Relaxed structures: Fm-3m LaSe(100) on Pnma GeS(100)

5 cells of LaSe(100) on 6 of GeS(100), with [011] along [001]; the film is strained by +2.5% and +0.5% in the plane and −0.3% along its normal. The learned potential PET-MAD placed the film on the substrate, for up to three pairs of terminations. DFT then relaxed up to 6 Å on each side of the interface, with the rest of the substrate held and the rest of the film rigid, and the same atoms of each slab alone.

The interface (60 Ge, 20 La, 60 S and 20 Se atoms), relaxed in r2SCAN+rVV10:
160
Lattice="0 4.4093 0 -21.6124 0 0 0 0 50.4" pbc="T T F"
Ge -18.912 2.646 7.28
Ge -15.31 2.646 7.28
Ge -11.707 2.646 7.28
Ge -8.105 2.646 7.28
Ge -4.503 2.646 7.28
Ge -0.901 2.646 7.28
S -20.71 4.247 7.591
S -17.108 4.247 7.591
S -13.505 4.247 7.591
S -9.903 4.247 7.591
S -6.301 4.247 7.591
S -2.699 4.247 7.591
S -18.907 2.056 9.622
S -15.305 2.056 9.622
S -11.703 2.056 9.622
S -8.101 2.056 9.622
S -4.499 2.056 9.622
S -0.897 2.056 9.622
Ge -20.709 0.457 9.923
Ge -17.107 0.457 9.923
Ge -13.505 0.457 9.923
Ge -9.902 0.457 9.923
Ge -6.3 0.457 9.923
Ge -2.698 0.457 9.923
Ge -18.911 3.83 12.645
Ge -15.309 3.83 12.645
Ge -11.707 3.83 12.645
Ge -8.105 3.83 12.645
Ge -4.503 3.83 12.645
Ge -0.9 3.83 12.645
S -20.712 2.235 12.94
S -17.11 2.235 12.94
S -13.508 2.235 12.94
S -9.906 2.235 12.94
S -6.304 2.235 12.94
S -2.702 2.235 12.94
S -18.911 0.03 15.01
S -15.309 0.03 15.01
S -11.707 0.03 15.01
S -8.105 0.03 15.01
S -4.503 0.03 15.01
S -0.9 0.03 15.01
Ge -20.712 1.626 15.305
Ge -17.11 1.626 15.305
Ge -13.508 1.626 15.305
Ge -9.906 1.626 15.305
Ge -6.304 1.626 15.305
Ge -2.702 1.626 15.305
Ge -18.911 2.784 17.904
Ge -15.309 2.784 17.904
Ge -11.707 2.784 17.904
Ge -8.105 2.784 17.904
Ge -4.503 2.784 17.904
Ge -0.9 2.784 17.904
S -20.712 4.379 18.2
S -17.11 4.379 18.2
S -13.508 4.379 18.2
S -9.906 4.379 18.2
S -6.304 4.379 18.2
S -2.702 4.379 18.2
S -18.911 2.174 20.269
S -15.309 2.174 20.269
S -11.707 2.174 20.269
S -8.105 2.174 20.269
S -4.503 2.174 20.269
S -0.9 2.174 20.269
Ge -20.712 0.579 20.565
Ge -17.11 0.579 20.565
Ge -13.508 0.579 20.565
Ge -9.906 0.579 20.565
Ge -6.304 0.579 20.565
Ge -2.702 0.579 20.565
Ge -18.911 3.83 23.163
Ge -15.309 3.83 23.163
Ge -11.707 3.83 23.163
Ge -8.105 3.83 23.163
Ge -4.503 3.83 23.163
Ge -0.9 3.83 23.163
S -20.712 2.235 23.459
S -17.11 2.235 23.459
S -13.508 2.235 23.459
S -9.906 2.235 23.459
S -6.304 2.235 23.459
S -2.702 2.235 23.459
S -18.911 0.03 25.529
S -15.309 0.03 25.529
S -11.707 0.03 25.529
S -8.105 0.03 25.529
S -4.503 0.03 25.529
S -0.9 0.03 25.529
Ge -20.712 1.626 25.824
Ge -17.11 1.626 25.824
Ge -13.508 1.626 25.824
Ge -9.906 1.626 25.824
Ge -6.304 1.626 25.824
Ge -2.702 1.626 25.824
Ge -18.936 2.654 28.336
Ge -8.145 2.82 28.405
Ge -15.232 2.771 28.521
Ge -4.506 2.771 28.469
Ge -0.922 2.729 28.569
Ge -11.748 2.827 28.572
S -2.744 0.001 28.674
S -13.488 0.074 28.704
S -9.901 0.051 28.732
S -17.152 4.261 28.691
S -6.336 4.389 28.682
S -20.667 4.215 28.896
S -18.88 1.972 30.796
S -4.641 2.123 30.86
S -1.062 2.125 30.891
S -15.19 2.256 30.868
S -8.125 2.371 30.875
Ge -17.386 0.243 31.028
Ge -6.554 0.348 31
Ge -9.64 0.49 30.991
Ge -2.783 0.506 30.987
Ge -13.435 0.718 31.006
S -11.684 2.363 30.956
Ge -20.205 0.036 31.339
La -9.549 3.128 33.509
La -13.799 3.164 33.462
La -5.156 3.32 33.539
La -0.864 3.421 33.453
La -18.17 3.195 33.604
Se -11.671 0.913 34.014
Se -15.961 0.968 33.985
Se -7.35 1.026 33.981
Se -20.358 1.175 34.024
Se -3.02 1.207 34.017
Se -13.834 3.22 36.728
Se -9.515 3.224 36.725
Se -5.194 3.269 36.732
Se -0.876 3.289 36.742
Se -18.166 3.255 36.767
La -15.996 1.031 36.957
La -11.678 1.013 36.97
La -7.354 1.039 36.963
La -20.331 1.063 36.976
La -3.029 1.081 36.978
Se -20.326 1.056 39.896
Se -16.003 1.056 39.896
Se -11.681 1.056 39.896
Se -7.358 1.056 39.896
Se -3.036 1.056 39.896
La -18.164 3.261 39.933
La -13.841 3.261 39.933
La -9.519 3.261 39.933
La -5.197 3.261 39.933
La -0.874 3.261 39.933
La -20.327 1.058 42.783
La -16.004 1.058 42.783
La -11.682 1.058 42.783
La -7.359 1.058 42.783
La -3.037 1.058 42.783
Se -18.164 3.261 43.064
Se -13.841 3.261 43.064
Se -9.519 3.261 43.064
Se -5.196 3.261 43.064
Se -0.874 3.261 43.064

The strained slab of Fm-3m LaSe(100) alone (20 La and 20 Se atoms), relaxed in r2SCAN+rVV10:
40
Lattice="0 4.4093 0 -21.6124 0 0 0 0 22.4" pbc="T T F"
Se -20.756 0.711 6.52
Se -16.434 0.711 6.52
Se -12.111 0.711 6.52
Se -7.789 0.711 6.52
Se -3.466 0.711 6.519
La -18.595 2.916 6.822
La -14.272 2.916 6.822
La -9.95 2.916 6.822
La -5.627 2.916 6.822
La -1.305 2.916 6.822
La -20.756 0.71 9.655
La -16.433 0.709 9.654
La -12.111 0.709 9.655
La -7.788 0.71 9.655
La -3.466 0.71 9.654
Se -18.594 2.914 9.719
Se -14.272 2.914 9.719
Se -9.949 2.914 9.719
Se -5.627 2.914 9.719
Se -1.305 2.914 9.719
Se -20.756 0.708 12.684
Se -16.433 0.708 12.684
Se -12.111 0.708 12.684
Se -7.788 0.708 12.684
Se -3.466 0.708 12.684
La -18.594 2.913 12.721
La -14.271 2.913 12.721
La -9.949 2.913 12.721
La -5.626 2.913 12.721
La -1.304 2.913 12.721
La -20.756 0.71 15.571
La -16.434 0.71 15.571
La -12.112 0.71 15.571
La -7.789 0.71 15.571
La -3.467 0.71 15.571
Se -18.593 2.914 15.852
Se -14.271 2.914 15.852
Se -9.948 2.914 15.852
Se -5.626 2.914 15.852
Se -1.304 2.914 15.852
